Relaxed structures from a DFT study of PF adsorbed on Pt(111)

They can include metastable forms and reference structures, such as a clean host or a free molecule. Learned potentials proposed many of the starting structures, and made any amorphous part.

A slab (FPPt76), relaxed in rev-vdW-DF2 with the first 38 atoms held:
78
Lattice="12.1874 0 0 -6.0937 10.5546 0 0 0 22.5" pbc="T T F"
Pt 0 0 6
Pt 4.811 0.555 6
Pt 9.622 1.111 6
Pt 2.245 1.667 6
Pt 7.056 2.222 6
Pt -0.321 2.777 6
Pt 4.49 3.333 6
Pt 9.301 3.889 6
Pt 1.924 4.444 6
Pt 6.735 5 6
Pt -0.641 5.555 6
Pt 4.169 6.111 6
Pt -3.207 6.666 6
Pt 1.604 7.222 6
Pt 6.414 7.777 6
Pt -0.962 8.333 6
Pt 3.849 8.888 6
Pt -3.528 9.444 6
Pt 1.283 9.999 6
Pt 3.207 0.37 8.283
Pt 8.018 0.926 8.283
Pt 0.641 1.481 8.283
Pt 5.452 2.037 8.283
Pt 10.263 2.592 8.283
Pt 2.886 3.148 8.283
Pt 7.697 3.703 8.283
Pt 0.321 4.259 8.283
Pt 5.132 4.814 8.283
Pt -2.245 5.37 8.283
Pt 2.566 5.925 8.283
Pt 7.377 6.481 8.283
Pt 0 7.036 8.283
Pt 4.811 7.592 8.283
Pt -2.566 8.147 8.283
Pt 2.245 8.703 8.283
Pt -5.132 9.258 8.283
Pt -0.321 9.814 8.283
Pt 4.49 10.369 8.283
Pt 1.6 0.19 10.537
Pt 6.426 0.742 10.537
Pt 3.85 1.853 10.532
Pt 6.106 3.515 10.539
Pt 3.528 4.624 10.528
Pt 0.96 5.734 10.538
Pt 5.783 6.293 10.53
Pt -1.603 6.84 10.538
Pt 3.209 7.41 10.53
Pt -4.166 7.957 10.533
Pt 0.646 8.519 10.534
Pt 5.455 9.078 10.538
Pt -1.924 9.628 10.532
Pt 11.22 1.309 10.588
Pt 8.682 2.407 10.586
Pt 1.263 2.959 10.573
Pt -1.287 4.056 10.587
Pt 8.356 5.162 10.573
Pt 2.902 10.206 10.572
Pt 4.822 0.551 12.828
Pt 2.313 1.656 12.839
Pt 7.022 2.221 12.824
Pt 4.505 3.345 12.834
Pt 1.983 4.473 12.838
Pt 6.694 5.037 12.841
Pt -0.617 5.604 12.823
Pt 4.18 6.111 12.826
Pt -3.217 6.732 12.841
Pt 1.613 7.221 12.831
Pt 6.419 7.783 12.839
Pt -0.969 8.345 12.83
Pt 3.858 8.835 12.834
Pt -3.515 9.461 12.834
Pt 1.252 9.966 12.835
Pt -6.056 10.521 12.826
Pt 9.562 0.951 12.968
Pt -0.137 2.802 12.962
Pt 9.202 4.04 12.964
P 10.271 2.602 14.251
F 10.268 2.6 15.834

A slab (FPPt76), relaxed in rev-vdW-DF2 with the first 38 atoms held:
78
Lattice="12.1874 0 0 -6.0937 10.5546 0 0 0 22.5" pbc="T T F"
Pt 0 0 6
Pt 4.811 0.555 6
Pt 9.622 1.111 6
Pt 2.245 1.667 6
Pt 7.056 2.222 6
Pt -0.321 2.777 6
Pt 4.49 3.333 6
Pt 9.301 3.889 6
Pt 1.924 4.444 6
Pt 6.735 5 6
Pt -0.641 5.555 6
Pt 4.169 6.111 6
Pt -3.207 6.666 6
Pt 1.604 7.222 6
Pt 6.414 7.777 6
Pt -0.962 8.333 6
Pt 3.849 8.888 6
Pt -3.528 9.444 6
Pt 1.283 9.999 6
Pt 3.207 0.37 8.283
Pt 8.018 0.926 8.283
Pt 0.641 1.481 8.283
Pt 5.452 2.037 8.283
Pt 10.263 2.592 8.283
Pt 2.886 3.148 8.283
Pt 7.697 3.703 8.283
Pt 0.321 4.259 8.283
Pt 5.132 4.814 8.283
Pt -2.245 5.37 8.283
Pt 2.566 5.925 8.283
Pt 7.377 6.481 8.283
Pt 0 7.036 8.283
Pt 4.811 7.592 8.283
Pt -2.566 8.147 8.283
Pt 2.245 8.703 8.283
Pt -5.132 9.258 8.283
Pt -0.321 9.814 8.283
Pt 4.49 10.369 8.283
Pt 1.608 0.187 10.537
Pt 11.223 1.295 10.534
Pt 1.285 2.961 10.542
Pt -1.286 4.072 10.533
Pt 0.968 5.735 10.534
Pt -1.604 6.849 10.535
Pt 3.213 7.398 10.534
Pt -4.169 7.96 10.543
Pt 0.648 8.516 10.535
Pt 5.454 9.069 10.535
Pt -1.918 9.632 10.535
Pt 2.888 10.182 10.542
Pt 6.424 0.752 10.567
Pt 3.858 1.862 10.565
Pt 8.648 2.404 10.566
Pt 6.097 3.517 10.588
Pt 3.538 4.613 10.567
Pt 8.327 5.181 10.565
Pt 5.782 6.282 10.566
Pt 0.004 0.01 12.835
Pt 4.799 0.511 12.83
Pt 9.673 1.091 12.844
Pt 2.21 1.648 12.842
Pt -0.316 2.778 12.838
Pt 9.359 3.899 12.828
Pt 1.881 4.466 12.847
Pt -0.637 5.571 12.836
Pt 4.142 6.157 12.832
Pt -3.161 6.705 12.839
Pt 1.604 7.212 12.84
Pt 6.413 7.837 12.843
Pt -0.939 8.331 12.833
Pt 3.857 8.895 12.84
Pt -3.525 9.454 12.834
Pt 1.301 9.948 12.843
Pt 7.145 2.114 12.941
Pt 4.363 3.32 12.941
Pt 6.796 5.137 12.939
P 6.106 3.526 14.284
F 6.112 3.523 15.867
